Relaxed structures from a DFT study of the 180° domain wall on (10-10) in wurtzite Al0.926Ca0.037Si0.037N

They can include metastable forms and reference structures, such as a clean host or a free molecule. Learned potentials proposed many of the starting structures, and made any amorphous part.

The alloy with the wall at one place (100 Al, 4 Ca, 108 N and 4 Si atoms), relaxed in r2SCAN+rVV10:
216
Lattice="9.9794 0 -0.0002 0 9.3687 0.003 -0.001 1.5708 24.4011" pbc="T T T"
Al 9.637 2.237 0.933
N 7.723 2.254 0.945
N 7.728 5.388 0.899
Al 9.635 5.388 0.936
N 7.704 8.462 0.899
Al 9.624 8.49 0.945
Al 4.694 2.267 0.959
N 2.717 2.354 1.001
N 2.701 5.29 0.991
Al 4.68 5.375 0.965
N 2.736 8.479 0.953
Al 4.67 8.481 0.974
Al 7.149 0.648 1.784
N 0.27 0.691 1.778
Al 2.136 0.681 1.798
N 5.232 0.695 1.812
N 0.36 3.813 1.782
Si 2.126 3.824 1.792
N 5.259 3.828 1.812
Al 7.158 3.845 1.784
N 0.249 6.928 1.826
Al 2.135 6.934 1.833
N 5.244 6.917 1.834
Al 7.147 6.924 1.813
N 7.833 0.461 3.478
N 2.645 3.858 3.486
N 7.848 4.007 3.477
Al 9.662 0.649 3.597
N 2.68 0.658 3.591
Al 4.578 0.682 3.6
Al 4.585 3.849 3.571
Al 9.668 3.84 3.62
N 2.752 6.923 3.618
Al 4.651 6.923 3.618
N 7.73 6.909 3.632
Al 9.62 6.931 3.632
N 4.883 2.298 4.441
N 5.231 8.481 4.45
Al 2.191 2.241 4.504
N 0.229 2.253 4.518
N 0.265 5.388 4.544
Al 2.146 5.4 4.528
N 5.236 5.358 4.518
Al 7.154 5.364 4.49
N 0.278 8.469 4.51
Al 2.156 8.481 4.52
Al 7.147 8.464 4.484
Ca 7.13 2.225 4.562
N 2.703 2.27 6.347
Al 4.606 2.26 6.257
N 2.791 5.364 6.322
Al 4.691 5.39 6.327
Al 9.662 5.374 6.337
N 2.765 8.51 6.317
Al 4.684 8.518 6.25
N 7.756 8.48 6.302
Al 9.645 8.487 6.287
Al 9.693 2.29 6.367
N 7.705 5.284 6.388
N 7.849 2.382 6.673
N 5.389 0.73 6.878
N 0.204 0.671 7.184
Al 2.097 0.684 7.221
Al 7.201 0.701 7.238
N 5.361 3.813 7.24
N 0.305 3.856 7.234
N 0.269 6.944 7.201
Al 2.184 6.951 7.224
N 5.246 6.96 7.224
Al 7.144 6.956 7.243
Al 2.174 3.829 7.252
Si 7.17 3.822 7.305
N 2.493 0.697 9.024
Ca 4.73 0.707 8.997
Al 9.636 0.678 9.005
N 7.728 3.894 8.988
Al 9.658 3.853 9.008
N 7.76 6.944 9.018
N 2.75 6.963 9.039
Al 9.647 6.953 8.996
N 7.685 0.678 9.079
N 2.773 3.812 9.055
Al 4.687 3.851 9.094
Al 4.664 6.932 9.062
Al 2.093 2.249 9.917
N 0.19 2.262 9.861
N 0.269 5.42 9.866
Al 2.167 5.393 9.929
N 5.249 5.399 9.94
Al 7.129 5.429 9.945
N 0.209 8.485 9.944
Al 2.1 8.518 9.921
Al 7.18 2.296 9.972
Al 7.166 8.463 9.987
N 5.356 2.494 10.102
N 5.333 8.281 10.093
Al 9.669 2.281 11.666
N 2.795 5.414 11.719
N 7.753 5.397 11.738
Al 9.666 5.4 11.664
Al 9.653 8.484 11.747
N 2.75 2.152 11.783
Al 4.692 2.287 11.799
N 7.795 2.267 11.778
Al 4.681 5.4 11.759
Al 4.674 8.49 11.783
N 7.787 8.514 11.791
N 2.719 8.6 11.798
N 0.373 3.834 12.288
Al 2.201 3.84 12.6
Al 7.165 3.835 12.636
N 0.263 6.935 12.618
Al 2.175 6.938 12.626
Al 7.157 6.955 12.638
N 0.36 10.078 12.575
Si 2.147 10.074 12.608
N 5.251 10.064 12.613
Al 7.164 10.073 12.622
N 5.249 3.851 12.67
N 5.222 6.946 12.665
N 2.292 10.064 14.39
N 2.437 3.846 14.453
Al 5.314 3.844 14.536
N 7.32 3.841 14.542
Ca 0.082 3.85 14.464
Al 0.334 6.979 14.53
N 2.267 6.959 14.499
Al 5.335 6.978 14.52
N 7.233 6.985 14.517
N 7.24 10.047 14.502
Al 0.327 10.052 14.521
Al 5.342 10.052 14.492
N 4.774 2.223 15.338
Al 2.884 2.292 15.331
Al 2.88 5.401 15.345
Al 7.797 2.208 15.429
N 4.766 5.444 15.367
Al 7.793 5.464 15.446
Al 2.855 8.495 15.353
N 4.724 8.525 15.398
Al 7.855 8.517 15.385
N 9.759 8.524 15.386
N 9.627 2.009 15.523
N 9.622 5.667 15.561
N 2.232 2.213 17.132
Al 5.312 2.263 17.147
Al 0.338 2.207 17.199
N 7.211 2.272 17.23
Al 5.296 5.384 17.154
N 7.186 5.4 17.246
Al 0.328 5.468 17.227
N 2.261 5.521 17.222
N 2.274 8.434 17.219
Al 0.312 8.507 17.209
Al 5.328 8.536 17.194
N 7.226 8.511 17.196
N 4.601 3.825 17.784
Al 2.786 3.816 18.033
N 9.813 3.835 18.039
Al 7.893 3.832 18.08
Si 2.842 6.963 18.075
N 4.628 6.964 18.094
Al 7.817 6.955 18.106
N 9.731 10.044 18.142
Al 2.845 10.079 18.101
N 4.74 10.076 18.101
Al 7.821 10.08 18.106
N 9.708 6.989 18.151
N 2.266 6.981 19.762
Al 0.311 3.825 19.891
N 2.274 3.822 19.88
Ca 5.321 3.822 19.869
N 7.567 3.83 19.897
Al 0.341 6.983 19.901
Al 5.314 6.977 19.939
N 7.221 6.951 19.895
Al 0.349 10.054 19.917
N 2.233 10.053 19.882
Al 5.33 10.06 19.929
N 7.245 10.081 19.906
Al 2.814 2.234 20.819
N 9.804 2.239 20.822
Al 7.904 2.261 20.797
Al 2.818 5.408 20.785
Al 7.898 5.402 20.786
N 9.809 5.431 20.806
Al 2.872 8.529 20.772
N 4.749 8.516 20.799
Al 7.827 8.514 20.78
N 9.735 8.508 20.819
N 4.639 2.043 20.947
N 4.632 5.615 20.936
Al 5.33 2.227 22.633
Al 0.356 2.262 22.627
N 7.236 2.267 22.588
Al 0.352 5.395 22.611
N 2.228 5.396 22.603
Al 5.326 5.431 22.627
N 7.232 5.396 22.58
Al 0.355 8.515 22.606
N 2.257 8.5 22.581
Al 5.335 8.515 22.606
N 7.227 8.507 22.569
N 2.235 2.274 22.651
Al 7.809 3.832 23.447
Al 7.827 6.96 23.432
Al 7.816 10.062 23.435
Al 2.839 3.849 23.456
N 4.751 3.832 23.485
N 9.735 3.836 23.46
Al 2.842 6.94 23.45
N 4.745 6.98 23.523
N 9.755 6.957 23.466
N 4.771 10.046 23.522
Al 2.856 10.068 23.462
N 9.745 10.065 23.468

The alloy with the wall at one place (100 Al, 4 Ca, 108 N and 4 Si atoms), relaxed in r2SCAN+rVV10:
216
Lattice="9.9794 0 0.0078 0 9.3687 0.0033 0.0185 1.5716 24.4002" pbc="T T T"
N 2.739 5.347 0.849
N 7.701 2.265 0.943
Al 4.676 5.354 0.928
N 7.677 5.378 0.93
N 7.492 8.511 0.871
N 2.753 2.293 0.951
Al 4.657 2.282 0.956
Al 9.626 2.287 0.983
Al 9.609 5.358 0.977
N 2.667 8.523 1.005
Al 4.7 8.524 0.977
Ca 9.83 8.513 0.953
Al 7.106 0.696 1.799
N 5.199 0.756 1.819
N 0.235 3.828 1.825
Al 2.101 3.803 1.796
N 5.234 3.831 1.842
Al 7.14 3.82 1.823
N 5.191 6.893 1.776
Al 7.098 6.953 1.788
Al 2.174 0.781 1.871
Al 2.173 6.895 1.855
N 0.364 0.976 1.998
N 0.364 6.669 1.98
Al 4.683 0.723 3.61
N 7.767 0.734 3.607
Al 4.662 3.814 3.649
N 7.756 3.816 3.625
Al 9.657 3.838 3.644
Al 4.672 6.933 3.585
N 7.746 6.912 3.593
Al 9.65 0.743 3.666
N 2.739 0.798 3.733
N 2.707 3.738 3.675
N 2.77 6.93 3.655
Al 9.637 6.88 3.661
N 5.348 8.508 4.214
Si 2.148 2.266 4.549
N 5.256 2.269 4.535
Al 7.157 2.261 4.52
N 5.231 5.376 4.532
Al 7.151 5.382 4.523
N 0.196 8.502 4.499
Al 2.091 8.494 4.54
Al 7.185 8.505 4.457
N 0.371 2.292 4.597
N 0.262 5.35 4.598
Al 2.147 5.39 4.569
N 2.716 2.267 6.238
Al 4.682 2.285 6.343
N 7.772 2.281 6.304
N 7.749 5.36 6.316
N 2.466 8.499 6.339
Ca 4.71 8.491 6.319
N 7.69 8.502 6.323
Al 9.642 8.499 6.346
Al 9.646 2.286 6.385
N 2.745 5.388 6.355
Al 4.665 5.361 6.365
Al 9.628 5.362 6.376
Al 2.084 0.689 7.217
Al 7.174 0.736 7.239
Al 2.15 3.837 7.233
N 5.224 3.814 7.232
Al 7.125 3.82 7.205
Al 2.09 6.941 7.248
N 0.196 0.722 7.26
N 0.266 3.82 7.273
N 0.192 6.921 7.268
Al 7.17 6.902 7.254
N 5.341 0.935 7.367
N 5.345 6.703 7.392
N 2.75 0.712 9.007
N 2.753 3.807 9.032
Al 4.653 3.822 9.04
N 7.735 3.816 9.002
Al 4.661 0.739 9.054
N 7.76 0.698 9.058
Al 9.634 0.701 9.078
Al 9.629 3.822 9.066
N 2.746 6.946 9.055
Al 4.657 6.898 9.076
N 7.758 6.946 9.07
Al 9.632 6.94 9.081
Al 2.176 2.249 9.895
N 0.265 2.266 9.93
N 5.203 2.283 9.949
Al 7.128 2.268 9.871
N 0.247 5.374 9.919
Al 2.167 5.374 9.902
Al 7.135 5.369 9.881
N 0.274 8.508 9.927
Al 2.185 8.525 9.89
N 5.211 8.511 9.904
Al 7.141 8.507 9.896
N 5.21 5.348 9.962
N 7.26 2.283 11.738
N 7.28 5.347 11.746
N 2.291 2.174 11.832
Al 0.318 2.252 11.798
Al 5.346 2.283 11.793
Al 0.332 5.376 11.795
N 2.261 5.368 11.792
Al 5.355 5.365 11.815
Al 0.32 8.52 11.801
Al 5.324 8.493 11.78
N 7.241 8.511 11.793
N 2.293 8.607 11.838
Al 2.862 6.935 12.649
N 4.724 6.943 12.625
Al 7.831 6.904 12.621
Si 2.868 10.078 12.637
N 4.632 10.077 12.622
Al 7.824 10.105 12.614
Al 2.862 3.82 12.676
N 4.748 3.806 12.686
Al 7.839 3.813 12.658
N 9.743 3.81 12.673
N 9.753 6.951 12.665
N 9.724 10.072 12.669
N 7.13 0.93 14.297
N 7.148 6.711 14.312
N 2.34 10.098 14.333
N 2.318 6.923 14.446
Al 5.319 6.897 14.434
Al 0.398 10.075 14.439
Al 5.313 10.121 14.44
Al 0.347 3.822 14.467
N 2.242 3.811 14.457
Al 5.37 3.804 14.473
N 7.265 3.802 14.484
Al 0.415 6.943 14.458
Al 7.837 2.257 15.335
N 4.734 5.33 15.317
Al 7.833 5.361 15.332
N 9.748 5.39 15.346
N 0.043 8.524 15.34
N 4.805 8.539 15.314
N 9.751 2.244 15.366
Al 2.85 2.286 15.367
N 4.733 2.273 15.394
Al 2.858 5.363 15.362
Al 2.854 8.499 15.351
Ca 7.777 8.505 15.374
Al 0.352 5.381 17.133
N 2.233 5.357 17.146
Al 5.332 5.389 17.1
Al 0.403 8.518 17.147
N 7.279 2.158 17.235
Al 0.323 2.272 17.163
N 2.226 2.252 17.161
Al 5.328 2.253 17.189
N 7.259 5.407 17.162
Al 5.289 8.534 17.17
N 2.28 8.562 17.169
N 7.169 8.591 17.528
N 4.642 6.939 17.764
Al 2.827 6.944 18.014
N 9.803 6.954 18.026
Al 2.853 3.829 18.064
N 4.771 3.829 18.063
Al 7.832 3.844 18.086
N 9.726 3.834 18.056
Al 7.904 6.949 18.132
Al 2.847 10.089 18.093
N 4.727 10.096 18.096
Si 7.82 10.062 18.148
N 9.621 10.069 18.079
Al 0.372 3.837 19.845
N 7.296 10.115 19.846
N 2.254 3.822 19.861
Al 5.335 3.819 19.897
N 7.254 3.854 19.876
Al 0.346 6.937 19.855
N 7.571 6.927 19.928
N 2.302 6.956 19.868
Ca 5.335 6.97 19.852
Al 0.337 10.098 19.892
N 2.217 10.102 19.877
Al 5.324 10.118 19.901
N 9.738 2.313 20.726
Al 2.871 2.278 20.771
N 4.764 2.281 20.781
Al 7.852 2.315 20.783
Al 2.836 5.375 20.783
Al 7.924 5.375 20.809
N 9.838 5.362 20.818
Al 2.826 8.546 20.786
Al 7.925 8.507 20.79
N 9.825 8.511 20.753
N 4.651 5.176 20.912
N 4.644 8.764 20.915
Al 0.347 2.29 22.52
N 2.261 2.287 22.582
Al 5.338 2.284 22.594
N 7.225 2.296 22.558
Al 5.349 5.342 22.585
Al 0.36 5.408 22.628
N 7.245 5.396 22.595
Al 0.347 8.499 22.558
N 7.208 8.51 22.555
Al 5.322 8.589 22.601
N 2.278 5.495 22.678
N 2.276 8.423 22.688
N 9.679 10.083 23.166
N 4.68 6.954 23.412
Al 7.826 6.969 23.446
Al 7.813 10.088 23.421
Al 2.871 3.84 23.477
N 4.78 3.828 23.499
Al 7.831 3.829 23.465
N 9.769 3.832 23.474
Si 2.891 6.954 23.47
N 9.734 6.966 23.47
Al 2.848 10.098 23.503
N 4.742 10.116 23.511

The alloy with the wall at one place (100 Al, 4 Ca, 108 N and 4 Si atoms), relaxed in r2SCAN+rVV10:
216
Lattice="9.9794 0 0 0 9.3687 0 0.0375 1.5802 24.3996" pbc="T T T"
N 2.733 5.348 0.847
N 2.747 2.293 0.949
N 7.695 2.265 0.943
Al 4.671 5.356 0.928
N 7.671 5.378 0.929
N 7.487 8.511 0.87
Ca 9.823 8.513 0.946
Al 4.652 2.281 0.955
Al 9.62 2.287 0.976
Al 9.603 5.358 0.969
N 2.659 8.523 1.003
Al 4.692 8.524 0.976
Al 7.099 0.696 1.798
N 5.192 0.754 1.82
N 0.228 3.828 1.824
Al 2.094 3.803 1.792
N 5.228 3.831 1.838
Al 7.133 3.82 1.82
N 5.184 6.894 1.776
Al 7.091 6.954 1.787
Al 2.166 0.781 1.867
Al 2.166 6.894 1.851
N 0.356 0.976 1.999
N 0.356 6.669 1.981
Al 4.675 0.721 3.611
N 7.758 0.733 3.608
Al 4.655 3.814 3.644
N 7.747 3.816 3.623
Al 9.648 3.839 3.637
Al 4.664 6.934 3.587
N 7.737 6.914 3.593
Al 9.642 0.742 3.66
N 2.729 0.799 3.729
N 2.698 3.738 3.671
N 2.761 6.929 3.651
Al 9.63 6.882 3.656
N 5.334 8.508 4.223
Si 2.134 2.267 4.537
N 5.246 2.269 4.529
Al 7.145 2.261 4.513
N 5.221 5.375 4.526
Al 7.139 5.382 4.517
N 0.19 8.502 4.502
Al 2.085 8.494 4.531
Al 7.171 8.505 4.455
N 0.36 2.293 4.596
N 0.252 5.351 4.599
Al 2.134 5.39 4.559
N 2.708 2.266 6.227
Al 4.66 2.285 6.337
N 7.77 2.286 6.298
N 2.738 5.391 6.347
N 7.749 5.357 6.31
N 2.469 8.499 6.331
Ca 4.699 8.493 6.34
N 7.688 8.503 6.319
Al 9.62 8.498 6.344
Al 9.634 2.29 6.384
Al 4.645 5.361 6.36
Al 9.618 5.359 6.376
N 0.168 0.719 7.238
Al 2.08 0.692 7.181
Al 7.184 0.739 7.217
N 0.262 3.821 7.249
Al 2.169 3.836 7.207
N 5.193 3.814 7.199
Al 7.12 3.821 7.171
Al 2.087 6.941 7.217
Al 7.185 6.9 7.233
N 5.327 0.944 7.334
N 0.164 6.924 7.255
N 5.339 6.696 7.351
Al 0.318 0.704 9.112
N 2.254 0.712 9.069
Al 5.399 0.74 9.13
N 7.331 0.694 9.119
Al 0.367 3.822 9.118
N 2.294 3.807 9.1
Al 5.329 3.823 9.08
N 7.258 3.819 9.051
Al 0.312 6.94 9.127
N 2.245 6.949 9.119
Al 5.396 6.899 9.144
N 7.331 6.95 9.136
Al 2.878 2.242 9.941
Al 7.861 2.282 9.936
Al 7.861 5.357 9.943
Al 2.874 8.524 9.917
N 4.751 2.275 9.998
N 9.762 2.273 9.989
Al 2.872 5.385 9.958
N 4.754 5.359 10.007
N 9.754 5.364 9.986
N 4.767 8.512 9.951
Al 7.872 8.509 9.984
N 9.768 8.514 10.004
N 7.251 2.285 11.716
N 7.267 5.344 11.726
N 2.294 2.173 11.808
Al 0.349 2.253 11.781
Al 5.363 2.285 11.759
Al 0.361 5.376 11.777
N 2.264 5.37 11.767
Al 5.37 5.367 11.779
Al 0.354 8.522 11.791
Al 5.35 8.492 11.753
N 7.246 8.514 11.782
N 2.3 8.608 11.809
N 4.742 6.944 12.621
Al 7.836 6.901 12.633
Si 2.876 10.078 12.639
N 4.645 10.077 12.62
Al 7.831 10.111 12.626
Al 2.869 3.822 12.681
N 4.764 3.807 12.678
Al 7.84 3.814 12.669
N 9.757 3.81 12.667
Al 2.87 6.936 12.655
N 9.771 6.949 12.66
N 9.742 10.076 12.666
N 7.136 0.934 14.304
N 7.157 6.709 14.317
N 2.347 10.098 14.33
N 2.326 6.924 14.447
Al 5.325 6.896 14.429
Al 0.403 10.076 14.44
Al 5.317 10.123 14.434
Al 0.352 3.822 14.466
N 2.249 3.812 14.457
Al 5.374 3.805 14.467
N 7.271 3.803 14.488
Al 0.42 6.943 14.459
Al 7.844 2.259 15.341
N 4.74 5.331 15.317
Al 7.841 5.361 15.339
N 9.754 5.389 15.342
N 0.048 8.524 15.342
N 4.812 8.539 15.313
N 9.757 2.245 15.362
Al 2.857 2.286 15.368
N 4.739 2.275 15.393
Al 2.866 5.363 15.364
Al 2.863 8.5 15.353
Ca 7.782 8.506 15.377
Al 0.356 5.381 17.136
N 2.238 5.358 17.147
Al 5.336 5.389 17.1
Al 0.407 8.518 17.148
N 7.282 2.159 17.237
Al 0.327 2.273 17.166
N 2.231 2.252 17.161
Al 5.331 2.254 17.188
N 7.263 5.407 17.164
Al 5.293 8.535 17.17
N 2.285 8.563 17.169
N 7.173 8.592 17.529
N 4.646 6.94 17.764
Al 2.83 6.944 18.014
N 9.806 6.955 18.02
Al 2.856 3.829 18.065
N 4.774 3.829 18.063
Al 7.835 3.845 18.088
N 9.729 3.835 18.051
Al 7.907 6.949 18.134
Al 2.85 10.089 18.093
N 4.73 10.097 18.096
N 9.623 10.069 18.073
Si 7.823 10.062 18.15
Al 0.373 3.837 19.847
N 7.297 10.115 19.847
N 2.255 3.822 19.861
Al 5.335 3.82 19.898
N 7.255 3.854 19.877
Al 0.347 6.938 19.857
N 7.572 6.927 19.929
N 2.302 6.956 19.868
Ca 5.336 6.97 19.854
Al 0.338 10.098 19.893
N 2.217 10.102 19.876
Al 5.325 10.118 19.901
N 9.738 2.313 20.719
N 9.825 8.511 20.746
Al 2.87 2.278 20.771
N 4.764 2.281 20.781
Al 7.852 2.315 20.783
Al 2.836 5.375 20.783
Al 7.924 5.375 20.81
N 9.838 5.362 20.811
Al 2.826 8.546 20.786
Al 7.925 8.507 20.79
N 4.65 5.176 20.912
N 4.643 8.764 20.914
Al 0.345 2.29 22.521
N 2.258 2.287 22.581
Al 5.335 2.283 22.594
N 7.222 2.296 22.558
Al 5.347 5.341 22.586
Al 0.358 5.408 22.629
N 7.242 5.396 22.595
Al 0.345 8.499 22.558
N 7.205 8.51 22.555
Al 5.319 8.589 22.601
N 2.276 5.496 22.677
N 2.273 8.423 22.686
N 9.676 10.083 23.159
N 4.676 6.955 23.412
Al 7.823 6.969 23.445
Al 7.81 10.088 23.421
Al 2.867 3.84 23.475
N 4.777 3.828 23.499
Al 7.828 3.829 23.465
N 9.766 3.832 23.467
Si 2.888 6.954 23.468
N 9.731 6.967 23.463
Al 2.844 10.098 23.501
N 4.738 10.116 23.51

The alloy with the wall at one place (100 Al, 4 Ca, 108 N and 4 Si atoms), relaxed in r2SCAN+rVV10:
216
Lattice="9.9794 0 0 0 9.3687 0 0.0375 1.5802 24.3996" pbc="T T T"
N 7.713 2.266 0.947
N 2.75 5.348 0.851
Al 4.688 5.355 0.931
N 7.689 5.379 0.934
N 7.504 8.512 0.875
Ca 9.842 8.515 0.948
N 2.765 2.294 0.953
Al 4.669 2.283 0.959
Al 9.638 2.288 0.978
Al 9.62 5.359 0.972
N 2.678 8.524 1.008
Al 4.71 8.525 0.98
Al 7.117 0.697 1.803
N 5.21 0.756 1.822
N 0.246 3.829 1.827
Al 2.112 3.803 1.798
N 5.245 3.832 1.845
Al 7.151 3.821 1.826
N 5.202 6.894 1.779
Al 7.109 6.954 1.792
Al 2.184 0.782 1.873
Al 2.184 6.895 1.857
N 0.375 0.977 2.001
N 0.375 6.67 1.983
Al 4.692 0.724 3.612
N 7.776 0.735 3.611
N 7.765 3.816 3.629
Al 9.666 3.839 3.638
Al 4.681 6.934 3.587
N 7.755 6.913 3.597
Al 9.658 0.744 3.66
N 2.748 0.799 3.736
N 2.716 3.738 3.677
Al 4.672 3.815 3.651
N 2.779 6.93 3.658
Al 9.646 6.881 3.655
N 5.356 8.509 4.216
N 5.264 2.269 4.538
Al 7.166 2.262 4.525
N 5.239 5.377 4.535
Al 7.159 5.382 4.527
N 0.204 8.502 4.501
Al 2.1 8.495 4.543
Al 7.193 8.505 4.461
N 0.379 2.293 4.598
Si 2.156 2.267 4.551
N 0.271 5.351 4.599
Al 2.156 5.391 4.572
N 2.723 2.269 6.239
Al 4.686 2.287 6.343
N 7.778 2.282 6.309
N 7.755 5.361 6.321
N 2.475 8.499 6.342
Ca 4.719 8.494 6.32
N 7.694 8.503 6.327
Al 9.645 8.499 6.337
Al 9.651 2.287 6.376
N 2.752 5.388 6.358
Al 4.67 5.361 6.366
Al 9.634 5.362 6.367
Al 2.094 0.689 7.221
Al 7.177 0.739 7.248
Al 2.161 3.838 7.239
N 5.231 3.815 7.234
Al 7.133 3.821 7.215
N 0.202 0.721 7.257
N 0.274 3.822 7.272
N 0.2 6.921 7.267
Al 2.102 6.942 7.255
Al 7.175 6.901 7.262
N 5.342 0.94 7.371
N 5.348 6.703 7.394
N 2.747 0.714 9.013
N 2.758 3.805 9.04
Al 4.672 3.82 9.038
N 7.733 3.817 9.013
Al 9.636 3.825 9.05
Al 4.673 0.744 9.055
N 7.75 0.699 9.063
Al 9.631 0.701 9.056
N 2.745 6.947 9.065
Al 4.671 6.897 9.075
N 7.755 6.943 9.075
Al 9.637 6.938 9.064
N 0.264 2.263 9.94
Al 2.149 2.251 9.91
Al 7.135 2.269 9.917
N 0.26 5.374 9.949
Al 2.154 5.372 9.928
Al 7.137 5.368 9.92
N 0.262 8.511 9.945
Al 2.15 8.526 9.903
N 5.228 8.512 9.928
Al 7.142 8.506 9.929
N 5.23 2.288 9.987
N 5.241 5.345 9.986
N 7.77 2.272 11.698
Al 9.643 2.277 11.724
N 2.753 5.354 11.729
N 7.752 5.355 11.704
Al 9.64 5.386 11.748
Al 4.647 8.529 11.721
N 7.753 8.507 11.748
Al 9.647 8.484 11.743
N 2.719 2.178 11.777
Al 4.66 2.263 11.759
Al 4.649 5.352 11.756
N 2.716 8.614 11.769
N 0.244 3.815 12.612
Al 2.154 3.818 12.619
N 5.243 3.801 12.635
Al 7.182 3.812 12.623
N 0.293 6.942 12.604
Al 2.213 6.937 12.598
Al 7.106 6.901 12.552
N 5.156 6.957 12.556
N 0.365 10.075 12.577
Si 2.155 10.078 12.589
N 5.211 10.068 12.568
Al 7.129 10.103 12.552
N 7.15 6.691 14.348
N 2.36 10.096 14.347
N 7.207 10.291 14.354
Al 0.342 3.826 14.499
N 2.259 3.811 14.486
Al 5.373 3.799 14.508
N 7.291 3.796 14.524
Al 0.431 6.941 14.494
N 2.361 6.928 14.466
Al 5.3 6.894 14.454
Al 0.405 10.08 14.497
Al 5.351 10.12 14.451
N 4.739 5.325 15.326
Al 7.854 5.356 15.338
N 9.758 5.394 15.349
N 0.04 8.52 15.348
Al 2.894 8.507 15.339
N 4.823 8.543 15.319
Al 2.877 2.283 15.355
N 4.751 2.265 15.398
Al 7.872 2.26 15.353
N 9.771 2.251 15.373
Al 2.878 5.359 15.358
Ca 7.792 8.478 15.371
Al 0.371 5.383 17.147
N 2.25 5.359 17.148
Al 5.352 5.39 17.106
N 7.299 2.162 17.249
Al 0.35 2.276 17.179
N 2.249 2.252 17.159
Al 5.349 2.252 17.196
N 7.277 5.408 17.171
Al 0.418 8.519 17.157
Al 5.311 8.537 17.174
N 2.295 8.566 17.16
N 7.189 8.594 17.532
N 4.66 6.942 17.764
Al 2.844 6.947 18.01
N 9.82 6.957 18.025
Al 2.871 3.83 18.064
N 4.79 3.829 18.066
Al 7.848 3.846 18.095
N 9.744 3.836 18.055
Al 7.919 6.951 18.138
Al 2.865 10.088 18.091
N 4.745 10.096 18.1
N 9.64 10.071 18.076
Si 7.837 10.064 18.153
Al 0.389 3.839 19.852
N 2.271 3.823 19.863
Al 5.351 3.82 19.901
N 7.271 3.856 19.884
Al 0.364 6.939 19.861
N 7.587 6.929 19.934
N 2.319 6.959 19.868
Ca 5.35 6.972 19.855
Al 0.355 10.099 19.897
N 2.233 10.103 19.877
Al 5.341 10.119 19.905
N 7.314 10.115 19.852
N 9.754 2.314 20.722
Al 2.887 2.279 20.773
N 4.78 2.282 20.784
Al 7.868 2.316 20.788
Al 2.852 5.377 20.784
Al 7.939 5.377 20.815
N 9.854 5.364 20.814
Al 2.842 8.547 20.788
Al 7.94 8.508 20.795
N 9.841 8.512 20.75
N 4.666 5.178 20.915
N 4.659 8.765 20.919
Al 0.362 2.291 22.524
N 2.275 2.288 22.584
Al 5.351 2.284 22.598
N 7.239 2.297 22.562
Al 5.363 5.343 22.588
Al 0.374 5.41 22.633
N 7.258 5.397 22.599
Al 0.362 8.5 22.562
N 7.221 8.511 22.56
Al 5.336 8.59 22.605
N 2.292 5.497 22.68
N 2.289 8.424 22.69
N 9.692 10.084 23.162
N 4.693 6.956 23.415
Al 7.839 6.97 23.45
Al 7.826 10.089 23.425
Al 2.884 3.841 23.479
N 4.793 3.83 23.502
Al 7.844 3.831 23.469
N 9.783 3.833 23.47
Si 2.904 6.955 23.472
N 9.748 6.968 23.466
Al 2.861 10.099 23.505
N 4.755 10.117 23.514
